Relaxed structures from a DFT study of these cases:
- a regular Si-Si bond with added O near the interface of nitrided SiO2 on Si(001)
- a regular Si-Si bond near the interface of nitrided SiO2 on Si(001)

They can include metastable forms and reference structures, such as a clean host or a free molecule. Learned potentials proposed many of the starting structures, and made any amorphous part.

A periodic cell (H5N9O80Si169), relaxed in r2SCAN:
263
Lattice="12.1738 0 0 0 12.1738 0 0.1774 0.0424 29.7856" pbc="T T T"
O 0.749 5.767 0.132
O 4.863 9.848 0.169
O 7.217 2.593 0.305
Si 10.698 11.722 0.336
Si 1.614 0.288 0.371
Si 8.766 3.049 0.556
O 1.294 3.408 0.638
Si 4.036 5.384 0.551
Si 10.771 7.88 0.599
Si 6.361 10.366 0.609
Si 5.784 1.913 0.665
Si 8.491 6.995 0.731
Si 3.417 9.278 0.724
Si 0.078 6.338 1.559
Si 9.793 1.26 1.734
Si 1.414 2.21 1.747
Si 10.943 9.876 1.811
Si 4.856 3.665 1.901
Si 8.613 4.964 1.887
Si 3.759 7.29 1.875
Si 7.349 8.645 1.902
Si 6.105 0.037 2.002
Si 2.419 10.936 1.968
Si 11.644 1.844 3.099
Si 10.561 5.441 3.091
Si 1.84 6.756 3.123
Si 8.027 0.618 3.216
Si 3.081 2.972 3.25
Si 6.739 4.324 3.197
Si 5.558 7.92 3.243
Si 9.164 9.287 3.246
Si 0.595 10.304 3.247
Si 4.241 11.643 3.299
Si 9.856 7.329 4.444
Si 0.035 0.029 4.529
Si 7.379 2.476 4.532
Si 11.056 3.649 4.522
Si 2.431 4.884 4.486
Si 6.149 6.107 4.6
Si 1.251 8.507 4.586
Si 4.897 9.761 4.569
Si 3.701 1.248 4.686
Si 8.577 11.03 4.66
Si 5.574 1.861 5.947
Si 9.207 3.08 5.888
Si 0.662 4.279 5.912
Si 4.271 5.49 5.88
Si 8.027 6.724 5.867
Si 11.599 7.921 5.918
Si 3.084 9.137 5.927
Si 6.721 10.383 5.94
Si 1.836 0.625 5.95
Si 10.428 11.616 5.958
Si 6.138 0.027 7.308
Si 9.803 1.27 7.286
Si 1.26 2.47 7.293
Si 4.915 3.69 7.273
Si 8.6 4.908 7.259
Si 0.042 6.102 7.273
Si 3.69 7.304 7.274
Si 7.376 8.537 7.251
Si 11.019 9.758 7.284
Si 2.471 10.964 7.282
Si 7.983 0.63 8.637
Si 3.094 3.071 8.645
Si 6.751 4.311 8.616
Si 10.406 5.514 8.645
Si 1.865 6.709 8.642
Si 5.539 7.92 8.61
Si 9.182 9.157 8.635
Si 4.295 11.586 8.642
Si 11.616 1.872 8.657
Si 0.669 10.349 8.652
Si 12.231 0.019 9.983
Si 3.678 1.236 9.997
Si 7.365 2.469 9.961
Si 11.025 3.705 10.007
Si 2.495 4.901 10.017
Si 6.143 6.122 10.005
Si 9.786 7.337 10.009
Si 1.266 8.525 10.019
Si 4.91 9.742 9.98
Si 8.579 10.976 10.001
Si 5.53 1.853 11.298
Si 9.188 3.094 11.324
Si 6.733 10.357 11.335
Si 10.421 11.58 11.343
Si 1.861 0.614 11.374
Si 0.678 4.281 11.383
Si 4.314 5.549 11.385
Si 7.963 6.721 11.377
Si 11.605 7.945 11.38
Si 3.096 9.127 11.374
Si 9.836 1.27 12.64
Si 6.097 0.022 12.652
Si 1.281 2.442 12.745
Si 4.959 3.684 12.653
Si 8.576 4.881 12.728
Si 12.233 6.117 12.723
Si 7.332 8.545 12.727
Si 2.443 10.937 12.726
Si 3.714 7.362 12.816
Si 10.998 9.777 12.75
Si 7.972 0.679 13.893
Si 3.183 3.051 14.016
Si 4.273 11.563 14.038
Si 11.614 1.822 14.098
Si 6.733 4.279 14.074
Si 10.423 5.467 14.068
Si 1.839 6.728 14.135
Si 9.149 9.17 14.073
Si 5.565 7.987 14.192
Si 0.642 10.326 14.156
Si 7.343 2.414 15.346
Si 8.494 11.085 15.298
Si 3.748 1.227 15.386
Si 2.537 4.84 15.364
Si 9.79 7.296 15.366
Si 11.044 3.681 15.472
Si 6.159 6.059 15.491
Si 12.221 12.158 15.507
Si 1.195 8.509 15.588
Si 4.954 9.887 15.553
Si 5.74 1.287 16.637
Si 1.851 0.905 16.734
Si 9.245 2.768 16.663
Si 0.884 3.882 16.699
Si 4.176 5.82 16.734
Si 7.934 6.972 16.719
Si 6.602 11.225 16.709
Si 10.188 11.895 16.687
Si 3.19 8.89 16.807
Si 11.399 8.041 16.878
H 10.835 9.417 16.9
O 9.84 1.295 17.008
O 3.712 7.358 17.037
O 7.264 8.492 17.016
O 1.349 2.394 17.247
H 5.563 1.849 18.003
O 0.75 4.885 17.974
O 2.302 12.151 18.015
O 8.84 3.426 18.13
O 4.233 5.165 18.232
N 9.956 11.176 18.259
N 3.021 9.493 18.448
O 0.42 10.424 18.412
N 7.176 10.806 18.368
Si 7.05 9.094 18.525
Si 1.954 10.787 18.828
Si 8.408 6.658 19.014
O 5.575 8.713 19.031
Si 8.488 11.659 19.093
Si 11.207 10.513 19.249
O 8.239 1.107 19.254
Si 11.195 7.439 19.253
O 8.132 8.254 19.418
Si 8.343 2.714 19.513
O 7.155 5.79 19.537
Si 0.85 5.205 19.553
Si 4.078 8.738 19.613
Si 3.809 5.593 19.747
N 9.951 6.184 19.664
O 0.433 6.771 19.741
O 6.865 3.241 19.973
O 3.7 7.196 19.952
O 2.348 4.967 20.1
N 10.976 8.972 20.091
O 11.884 4.319 20.288
O 1.97 11.031 20.424
O 11.329 11.673 20.397
Si 6.54 4.718 20.572
O 8.743 11.17 20.625
Si 10.365 4.779 20.693
O 4.946 4.94 20.701
N 9.389 3.288 20.788
O 4.056 9.623 20.977
Si 10.081 11.66 21.435
Si 2.923 10.574 21.647
Si 10.735 8.984 21.822
O 7.344 5.01 21.953
O 9.842 0.888 22.106
O 10.492 5.334 22.234
Si 9.309 2.39 22.305
O 9.428 8.156 22.281
O 3.476 11.941 22.303
O 10.47 10.475 22.436
O 12.04 8.455 22.626
O 2.169 9.701 22.767
O 7.843 2.232 23.024
O 5.845 0.498 23.091
O 10.372 3.009 23.338
Si 7.04 5.648 23.405
Si 10.987 4.486 23.528
O 5.443 5.519 23.481
Si 4.305 0.316 23.563
O 0.421 4.431 23.604
O 7.413 7.216 23.572
Si 0.958 9.103 23.633
Si 8.73 8.156 23.754
Si 6.988 1.227 23.986
O 2.891 5.242 24.012
O 3.853 1.771 24.154
O 8.387 9.648 24.313
O 7.786 4.776 24.549
O 7.928 0.078 24.574
Si 4.365 5.428 24.648
O 1.45 7.915 24.611
O 0.381 10.277 24.571
Si 1.565 4.636 24.716
H 9.636 7.52 24.703
O 4.145 11.395 24.746
O 10.372 5.04 24.912
O 10.294 11.445 25.087
O 6.186 1.96 25.233
Si 8.738 10.996 25.158
Si 4.627 2.456 25.437
O 1.874 3.289 25.548
O 4.653 4.078 25.499
O 4.512 6.785 25.515
Si 8.978 4.639 25.644
Si 11.669 10.919 25.744
O 1.08 5.646 25.859
O 5.356 9.387 25.893
Si 0.898 7.221 25.966
Si 4.35 10.647 26.147
O 11.501 7.449 26.226
O 9.057 3.14 26.252
Si 5.263 7.861 26.47
O 0.36 12.059 26.49
O 2.97 9.993 26.716
O 8.366 10.763 26.712
O 6.742 7.358 26.799
N 3.77 2.039 26.897
O 8.722 5.652 26.857
O 11.265 9.886 26.914
Si 2.288 2.931 27.075
O 1.7 7.758 27.248
O 9.216 8.2 27.262
Si 10.814 8.407 27.325
O 4.848 11.74 27.253
O 10.797 1.487 27.479
Si 8.15 7.009 27.489
Si 9.394 2.266 27.584
O 1.152 2.025 27.743
Si 2.864 8.731 27.74
Si 12.244 0.846 27.765
H 7.265 1.347 27.781
O 4.299 7.958 27.773
N 8.231 1.05 27.851
Si 4.207 0.842 28.048
O 2.342 4.247 28.046
Si 8.441 11.551 28.125
O 9.537 3.314 28.832
O 11.35 8.09 28.803
O 9.86 11.329 28.901
O 2.945 0.411 28.972
O 5.346 1.477 29.008
O 7.291 10.856 29.026
O 7.933 6.791 29.062
H 5.122 5.626 29.177
O 2.555 9.187 29.245
N 0.211 0.106 29.347
Si 2.095 4.7 29.603

A periodic cell (H5N9O80Si169), relaxed in r2SCAN:
263
Lattice="12.1738 0 0 0 12.1738 0 0.1774 0.0424 29.7856" pbc="T T T"
O 0.753 5.769 0.13
O 4.864 9.852 0.167
O 7.223 2.591 0.295
Si 10.703 11.722 0.337
Si 1.614 0.286 0.367
Si 8.772 3.047 0.546
Si 4.041 5.384 0.543
O 1.299 3.409 0.634
Si 10.782 7.88 0.593
Si 6.363 10.367 0.607
Si 5.79 1.912 0.659
Si 8.502 6.992 0.72
Si 3.419 9.277 0.718
Si 0.083 6.339 1.558
Si 9.8 1.263 1.73
Si 1.419 2.21 1.742
Si 10.951 9.875 1.807
Si 4.864 3.665 1.892
Si 8.623 4.962 1.878
Si 3.765 7.29 1.869
Si 7.356 8.642 1.891
Si 6.112 0.039 1.999
Si 2.423 10.935 1.963
Si 11.65 1.846 3.096
Si 10.567 5.44 3.087
Si 1.848 6.756 3.118
Si 8.035 0.619 3.212
Si 3.088 2.973 3.241
Si 6.747 4.325 3.188
Si 5.566 7.919 3.233
Si 9.171 9.284 3.237
Si 0.601 10.303 3.243
Si 4.247 11.644 3.292
Si 9.862 7.329 4.439
Si 0.043 0.03 4.522
Si 7.388 2.479 4.526
Si 11.063 3.651 4.519
Si 2.438 4.885 4.478
Si 6.157 6.107 4.591
Si 1.259 8.507 4.581
Si 4.906 9.762 4.559
Si 3.71 1.252 4.678
Si 8.587 11.028 4.65
Si 1.846 0.63 5.94
Si 5.584 1.865 5.938
Si 9.215 3.084 5.885
Si 0.67 4.282 5.907
Si 4.278 5.491 5.871
Si 8.033 6.725 5.862
Si 11.607 7.921 5.912
Si 3.094 9.139 5.917
Si 6.731 10.382 5.929
Si 10.437 11.616 5.95
Si 7.379 8.538 7.247
Si 6.151 0.027 7.293
Si 9.814 1.271 7.277
Si 1.27 2.474 7.285
Si 4.927 3.694 7.264
Si 8.609 4.913 7.257
Si 0.051 6.105 7.272
Si 3.698 7.306 7.264
Si 11.027 9.758 7.277
Si 2.483 10.969 7.268
Si 7.994 0.63 8.625
Si 11.626 1.875 8.649
Si 3.106 3.072 8.632
Si 6.759 4.319 8.612
Si 10.415 5.52 8.645
Si 1.877 6.716 8.636
Si 5.539 7.92 8.607
Si 9.189 9.153 8.626
Si 0.68 10.359 8.637
Si 4.311 11.585 8.625
Si 7.377 2.471 9.945
Si 0.066 0.023 9.976
Si 3.698 1.233 9.974
Si 11.036 3.708 10.001
Si 2.519 4.906 10.004
Si 6.155 6.13 10.009
Si 9.796 7.343 10.014
Si 1.277 8.542 10.005
Si 4.904 9.742 9.975
Si 8.583 10.972 9.986
Si 5.545 1.851 11.279
Si 9.193 3.097 11.313
Si 6.737 10.342 11.315
Si 10.422 11.579 11.328
Si 1.887 0.61 11.351
Si 0.699 4.294 11.36
Si 4.33 5.55 11.39
Si 7.974 6.727 11.39
Si 11.621 7.98 11.368
Si 3.087 9.145 11.384
Si 9.821 1.262 12.618
Si 4.998 3.677 12.65
Si 6.085 12.175 12.615
Si 1.33 2.448 12.697
Si 8.597 4.879 12.731
Si 0.099 6.15 12.682
Si 7.348 8.559 12.741
Si 3.725 7.376 12.811
Si 10.996 9.797 12.762
Si 2.41 10.949 12.756
Si 7.948 0.635 13.857
Si 11.65 1.819 14.006
Si 3.217 3.048 14.003
Si 10.473 5.502 14.015
Si 4.275 11.551 14.024
Si 6.768 4.256 14.098
Si 1.851 6.758 14.133
Si 9.16 9.192 14.105
Si 5.577 7.981 14.19
Si 0.586 10.39 14.221
Si 7.311 2.325 15.321
Si 11.302 3.729 15.304
Si 2.662 4.89 15.328
Si 8.496 11.117 15.338
Si 3.726 1.202 15.372
Si 9.82 7.297 15.361
Si 6.199 6.057 15.491
Si 4.95 9.877 15.546
Si 12.116 0.092 15.571
Si 1.17 8.535 15.598
O 10.205 3.438 16.485
Si 5.704 1.24 16.635
Si 1.037 3.943 16.642
Si 1.83 0.937 16.734
Si 4.233 5.862 16.742
Si 7.968 6.947 16.705
Si 6.592 11.182 16.741
Si 9.07 2.343 16.847
Si 3.17 8.908 16.797
Si 10.024 12.176 16.775
Si 11.382 8.057 16.903
O 3.707 7.38 17.03
O 7.271 8.453 17.021
H 10.784 9.422 16.972
O 1.435 2.455 17.249
O 0.74 4.92 17.914
H 5.561 1.857 17.982
O 2.276 12.174 18.009
O 8.518 3.083 18.211
O 4.232 5.197 18.238
N 9.896 11.302 18.308
N 2.98 9.514 18.435
O 0.374 10.478 18.412
N 7.136 10.721 18.408
Si 6.998 9.01 18.535
Si 1.918 10.813 18.823
Si 8.372 6.568 18.999
O 5.507 8.633 18.998
Si 11.158 10.54 19.245
Si 8.409 11.567 19.196
Si 11.153 7.41 19.254
O 8.063 0.962 19.508
Si 0.806 5.172 19.51
O 7.157 5.604 19.451
O 8.038 8.14 19.451
Si 4.018 8.731 19.597
Si 8.161 2.576 19.689
Si 3.756 5.608 19.743
N 9.915 6.13 19.659
O 0.379 6.727 19.757
O 3.586 7.207 19.948
O 2.308 4.934 20.061
N 10.943 8.963 20.073
O 6.723 3.149 20.201
O 11.838 4.248 20.205
O 1.955 11.05 20.421
O 11.299 11.656 20.438
Si 6.484 4.705 20.611
Si 10.331 4.709 20.667
O 4.902 5.011 20.723
O 8.746 11.001 20.685
N 9.329 3.224 20.822
O 4.04 9.63 20.953
Si 10.057 11.594 21.482
Si 2.918 10.588 21.636
Si 10.749 8.952 21.819
O 7.336 5.102 21.936
O 9.752 0.813 22.146
O 10.505 5.262 22.204
Si 9.307 2.344 22.348
O 9.449 8.121 22.297
O 3.492 11.947 22.293
O 10.505 10.428 22.48
O 12.072 8.425 22.596
O 2.171 9.719 22.763
O 5.856 0.505 23.107
O 7.853 2.249 23.096
O 10.428 2.941 23.332
Si 7.043 5.679 23.413
Si 11.011 4.436 23.506
O 5.45 5.517 23.496
Si 4.312 0.316 23.562
O 0.445 4.406 23.582
O 7.404 7.245 23.603
Si 0.967 9.093 23.62
Si 8.743 8.156 23.767
Si 6.987 1.225 24.024
O 2.901 5.239 24.016
O 3.856 1.77 24.158
O 8.409 9.654 24.313
O 7.803 4.79 24.535
O 7.923 0.072 24.607
O 1.469 7.91 24.6
O 0.374 10.254 24.567
Si 1.572 4.627 24.708
Si 4.37 5.426 24.661
H 9.637 7.514 24.722
O 4.147 11.389 24.74
O 10.39 5.005 24.882
O 10.303 11.454 25.094
Si 8.75 10.994 25.17
O 6.177 1.949 25.269
Si 4.62 2.453 25.448
O 1.877 3.285 25.548
O 4.655 4.075 25.51
O 4.518 6.784 25.526
Si 8.994 4.635 25.627
Si 11.679 10.916 25.742
O 1.068 5.639 25.84
O 5.368 9.386 25.891
Si 0.911 7.217 25.953
Si 4.355 10.642 26.141
O 9.057 3.137 26.241
O 11.517 7.462 26.216
Si 5.279 7.861 26.471
O 0.376 12.057 26.483
O 2.978 9.982 26.708
O 8.382 10.747 26.722
O 8.754 5.657 26.836
O 6.76 7.354 26.793
N 3.762 2.036 26.903
O 11.275 9.893 26.921
Si 2.284 2.931 27.078
O 1.724 7.737 27.236
O 4.846 11.737 27.248
O 9.233 8.199 27.266
Si 10.831 8.41 27.324
O 10.797 1.476 27.465
Si 8.169 7.004 27.479
Si 9.397 2.26 27.572
O 1.146 2.028 27.746
Si 2.877 8.721 27.734
Si 12.246 0.841 27.758
N 8.233 1.045 27.84
H 7.268 1.341 27.764
O 4.319 7.962 27.778
Si 4.206 0.837 28.047
O 2.339 4.251 28.042
Si 8.445 11.549 28.126
O 9.544 3.307 28.821
O 11.371 8.086 28.798
O 9.86 11.329 28.908
O 2.945 0.404 28.969
O 5.347 1.471 29.005
O 7.289 10.86 29.023
O 7.95 6.774 29.05
H 5.125 5.626 29.167
O 2.56 9.18 29.238
N 0.213 0.103 29.341
Si 2.098 4.702 29.599

A periodic cell (H5N9O80Si169), relaxed in r2SCAN:
263
Lattice="12.1738 0 0 0 12.1738 0 0.1774 0.0424 29.7856" pbc="T T T"
O 0.742 5.766 0.126
O 4.86 9.845 0.169
O 7.212 2.586 0.304
Si 10.696 11.715 0.334
Si 1.611 0.284 0.367
Si 8.761 3.042 0.554
O 1.276 3.409 0.645
Si 4.028 5.38 0.55
Si 10.762 7.872 0.588
Si 6.357 10.36 0.614
Si 5.779 1.91 0.668
Si 8.479 6.997 0.726
Si 3.413 9.279 0.722
Si 0.066 6.333 1.553
Si 9.786 1.253 1.731
Si 1.404 2.204 1.746
Si 10.938 9.868 1.802
Si 4.847 3.66 1.9
Si 8.602 4.962 1.876
Si 3.748 7.288 1.87
Si 7.341 8.641 1.906
Si 6.098 0.034 2.003
Si 2.413 10.934 1.967
Si 11.634 1.837 3.096
Si 10.547 5.437 3.083
Si 1.829 6.752 3.116
Si 8.02 0.616 3.215
Si 3.071 2.966 3.247
Si 6.73 4.323 3.192
Si 5.546 7.917 3.24
Si 9.159 9.285 3.239
Si 0.587 10.299 3.24
Si 4.233 11.641 3.298
Si 9.841 7.326 4.434
Si 12.197 0.021 4.524
Si 7.367 2.474 4.528
Si 11.04 3.645 4.513
Si 2.416 4.88 4.477
Si 6.134 6.104 4.595
Si 1.239 8.502 4.579
Si 4.886 9.758 4.565
Si 3.689 1.244 4.686
Si 8.57 11.026 4.654
Si 1.822 0.618 5.946
Si 5.562 1.862 5.945
Si 9.193 3.081 5.885
Si 0.644 4.277 5.901
Si 4.254 5.487 5.872
Si 8.012 6.724 5.861
Si 11.582 7.92 5.905
Si 3.072 9.132 5.919
Si 6.713 10.379 5.931
Si 10.417 11.613 5.955
Si 7.362 8.536 7.248
Si 6.128 0.022 7.298
Si 9.789 1.269 7.279
Si 1.24 2.468 7.28
Si 4.899 3.693 7.27
Si 8.582 4.91 7.254
Si 12.191 6.103 7.257
Si 3.674 7.299 7.266
Si 11.004 9.751 7.278
Si 2.453 10.953 7.277
Si 7.97 0.629 8.63
Si 11.6 1.872 8.649
Si 3.07 3.072 8.63
Si 6.734 4.319 8.615
Si 10.386 5.521 8.637
Si 1.835 6.715 8.62
Si 5.523 7.913 8.602
Si 9.169 9.153 8.632
Si 4.284 11.574 8.623
Si 0.65 10.338 8.651
Si 7.35 2.471 9.949
Si 12.214 0.015 9.971
Si 3.663 1.227 9.961
Si 11.005 3.71 9.992
Si 2.46 4.913 9.988
Si 6.136 6.131 10.014
Si 9.77 7.337 10.015
Si 1.236 8.512 10.024
Si 4.884 9.729 9.969
Si 8.566 10.975 9.993
Si 1.858 0.602 11.343
Si 5.503 1.853 11.266
Si 9.171 3.103 11.31
Si 4.27 5.57 11.348
Si 6.713 10.34 11.31
Si 10.408 11.58 11.339
Si 0.652 4.294 11.365
Si 7.96 6.729 11.402
Si 11.58 7.935 11.405
Si 3.067 9.12 11.371
Si 9.819 1.28 12.619
Si 4.897 3.698 12.586
Si 6.052 12.176 12.599
Si 1.284 2.441 12.681
Si 8.56 4.868 12.744
Si 7.333 8.57 12.748
Si 2.404 10.929 12.721
Si 12.196 6.095 12.754
Si 3.693 7.362 12.818
Si 10.979 9.784 12.764
Si 7.92 0.675 13.817
Si 11.648 1.813 14.03
Si 3.154 3.057 13.982
Si 6.647 4.298 14.003
Si 4.251 11.533 14.006
Si 10.396 5.425 14.134
Si 1.818 6.729 14.145
Si 9.143 9.219 14.12
Si 5.558 7.989 14.191
Si 0.609 10.344 14.185
Si 7.106 2.365 15.202
Si 3.667 1.194 15.314
Si 8.507 11.198 15.321
Si 2.576 4.853 15.359
Si 9.792 7.311 15.381
Si 12.174 0.034 15.517
Si 11.182 3.608 15.466
Si 6.183 6.065 15.482
Si 4.957 9.89 15.549
Si 1.187 8.521 15.602
O 8.244 2.864 16.266
Si 5.603 1.262 16.593
Si 1.837 0.899 16.721
Si 0.97 3.882 16.714
Si 4.211 5.833 16.712
Si 7.946 6.982 16.737
Si 6.592 11.262 16.703
Si 10.141 12.192 16.716
Si 3.196 8.89 16.811
Si 9.703 2.47 16.858
Si 11.388 8.072 16.894
O 3.725 7.36 17.035
O 7.254 8.498 17.016
H 10.805 9.441 16.956
O 1.417 2.395 17.282
H 5.498 1.934 17.916
O 0.75 4.866 17.994
O 2.347 12.131 17.97
O 4.258 5.159 18.201
N 9.981 11.333 18.254
O 9.565 3.155 18.354
O 0.432 10.477 18.394
N 7.196 10.845 18.355
Si 7.07 9.137 18.514
N 3.027 9.477 18.458
Si 1.976 10.792 18.815
O 5.605 8.762 19.047
Si 8.445 6.738 19.053
Si 8.497 11.694 19.102
Si 11.218 10.582 19.226
O 8.248 1.134 19.277
Si 11.221 7.468 19.256
O 8.204 8.351 19.391
Si 8.569 2.71 19.562
Si 0.878 5.229 19.563
O 7.131 5.995 19.619
Si 4.104 8.734 19.62
O 7.099 3.407 19.731
Si 3.86 5.573 19.725
N 9.971 6.221 19.726
O 0.469 6.803 19.723
O 3.785 7.177 19.953
O 2.386 4.984 20.087
N 10.998 9.022 20.065
O 11.925 4.381 20.359
O 1.994 11.056 20.408
O 11.35 11.71 20.408
Si 6.613 4.757 20.505
O 5.004 4.858 20.634
O 8.767 11.193 20.628
Si 10.403 4.813 20.773
N 9.454 3.303 20.927
O 4.054 9.616 20.986
Si 10.102 11.681 21.448
Si 2.931 10.589 21.64
Si 10.751 9.009 21.797
O 7.365 4.948 21.931
O 9.866 0.89 22.16
O 9.441 8.177 22.242
O 10.5 5.356 22.319
O 3.494 11.955 22.294
Si 9.353 2.393 22.409
O 10.49 10.486 22.438
O 12.051 8.461 22.598
O 2.163 9.734 22.762
O 5.855 0.525 23.088
O 7.878 2.225 23.101
O 10.414 3.005 23.447
Si 7.07 5.617 23.373
O 5.474 5.492 23.467
O 7.442 7.188 23.517
Si 4.315 0.334 23.556
O 0.442 4.457 23.633
Si 11.009 4.496 23.601
Si 0.959 9.108 23.618
Si 8.751 8.134 23.718
Si 6.993 1.213 24.021
O 2.924 5.225 23.999
O 3.861 1.787 24.154
O 8.399 9.613 24.314
O 7.827 4.767 24.528
Si 4.396 5.419 24.637
O 1.461 7.914 24.585
O 0.37 10.262 24.571
O 7.901 12.206 24.594
Si 1.602 4.644 24.727
H 9.664 7.486 24.653
O 4.157 11.413 24.739
O 10.398 5.042 24.991
O 10.284 11.429 25.094
Si 8.733 10.96 25.166
O 6.185 1.937 25.267
Si 4.631 2.456 25.448
O 4.678 4.079 25.507
O 4.531 6.789 25.485
O 1.889 3.291 25.554
Si 8.978 4.625 25.664
Si 11.662 10.904 25.746
O 1.147 5.662 25.874
O 5.357 9.395 25.874
Si 0.918 7.232 25.951
Si 4.36 10.66 26.137
O 11.517 7.439 26.201
O 9.042 3.119 26.254
Si 5.264 7.869 26.448
O 0.354 12.045 26.489
O 2.978 10.015 26.707
O 8.366 10.727 26.721
O 6.742 7.37 26.783
N 3.769 2.036 26.902
O 8.674 5.617 26.882
O 11.263 9.869 26.915
Si 2.288 2.924 27.081
O 1.691 7.8 27.235
O 9.226 8.165 27.231
Si 10.821 8.382 27.309
O 4.86 11.743 27.251
O 10.792 1.473 27.477
Si 8.138 7.002 27.484
Si 9.387 2.247 27.584
O 1.147 2.015 27.736
O 4.294 7.963 27.748
Si 2.868 8.752 27.728
Si 12.24 0.835 27.762
N 8.226 1.028 27.847
H 7.26 1.321 27.765
Si 4.208 0.838 28.049
O 2.338 4.236 28.056
Si 8.439 11.531 28.125
O 9.533 3.297 28.83
O 11.343 8.06 28.79
O 9.861 11.317 28.9
O 2.943 0.402 28.969
O 5.342 1.474 29.012
O 7.291 10.842 29.032
O 7.913 6.816 29.06
H 5.111 5.619 29.173
O 2.561 9.198 29.236
N 0.208 0.099 29.345
Si 2.086 4.695 29.608
